Relaxed surfaces of NaGdNiWO6 (P21)

Miller indices refer to the conventional cell with roughly a = 5.3 Å, b = 5.5 Å, c = 7.7 Å, beta = 90.2°. A slab's termination, or an adsorbate's site, needn't be the most stable one. Unless it was free, the lattice is the bulk crystal's, which may come from another functional.

A (001) slab with Cl added as an adsorbate (ClGd4Na4Ni4O24W4, net moment 1 μB), relaxed in r2SCAN with the first 24 atoms held:
41
Lattice="5.4904 0 0 0 10.7076 0 0 0 23.1526" pbc="T T F"
O 3.061 3.537 6.483
O 3.061 8.895 6.482
Na 2.618 1.365 6.66
Na 2.619 6.723 6.662
O 1.407 5.145 8.041
O 1.406 10.498 8.043
O 4.052 0.257 8.092
W 2.964 4.103 8.146
O 4.054 5.609 8.089
W 2.963 9.457 8.147
Ni 0.2 1.331 8.525
Ni 0.2 6.684 8.523
O 1.794 2.554 8.78
O 1.794 7.908 8.78
O 4.418 2.946 8.87
O 4.418 8.3 8.868
O 2.753 4.596 10.247
O 2.752 9.949 10.248
Gd 0.469 3.965 10.301
Gd 0.469 9.318 10.3
O 0.007 0.838 10.406
Gd 3.214 1.469 10.352
O 0.007 6.193 10.404
Gd 3.214 6.823 10.352
O 1.739 2.561 11.773
O 4.566 2.851 11.791
O 1.62 7.824 11.817
O 4.5 8.252 11.86
Ni 2.932 9.47 12.135
Ni 2.942 4.102 12.184
O 3.973 5.716 12.419
W 0.185 1.354 12.515
O 1.15 5.132 12.495
W 0.154 6.665 12.472
O 1.31 10.561 12.52
O 4.153 0.294 12.639
Na 5.421 9.395 13.995
O 0.338 1.877 14.163
O 0.202 7.161 14.158
Cl 3.066 3.722 14.382
Na 0.32 4.122 14.466

A (001) slab with Cl added as an adsorbate (ClGd4Na4Ni4O24W4, net moment 1 μB), relaxed in HSE06+D4 with the first 24 atoms held:
41
Lattice="5.4904 0 0 0 10.7076 0 0 0 23.1526" pbc="T T F"
O 3.061 3.537 6.483
O 3.061 8.895 6.482
Na 2.618 1.365 6.66
Na 2.619 6.723 6.662
O 1.407 5.145 8.041
O 1.406 10.498 8.043
O 4.052 0.257 8.092
W 2.964 4.103 8.146
O 4.054 5.609 8.089
W 2.963 9.457 8.147
Ni 0.2 1.331 8.525
Ni 0.2 6.684 8.523
O 1.794 2.554 8.78
O 1.794 7.908 8.78
O 4.418 2.946 8.87
O 4.418 8.3 8.868
O 2.753 4.596 10.247
O 2.752 9.949 10.248
Gd 0.469 3.965 10.301
Gd 0.469 9.318 10.3
O 0.007 0.838 10.406
Gd 3.214 1.469 10.352
O 0.007 6.193 10.404
Gd 3.214 6.823 10.352
O 1.753 2.581 11.752
O 4.577 2.837 11.769
O 1.606 7.818 11.804
O 4.501 8.237 11.836
Ni 2.936 9.465 12.129
Ni 2.944 4.104 12.152
O 3.973 5.697 12.393
W 0.145 6.659 12.444
W 0.182 1.349 12.489
O 1.144 5.143 12.479
O 1.315 10.577 12.501
O 4.171 0.293 12.637
Na 5.456 9.39 13.974
O 0.345 1.887 14.123
O 0.182 7.159 14.121
Cl 3.066 3.719 14.328
Na 0.318 4.121 14.44
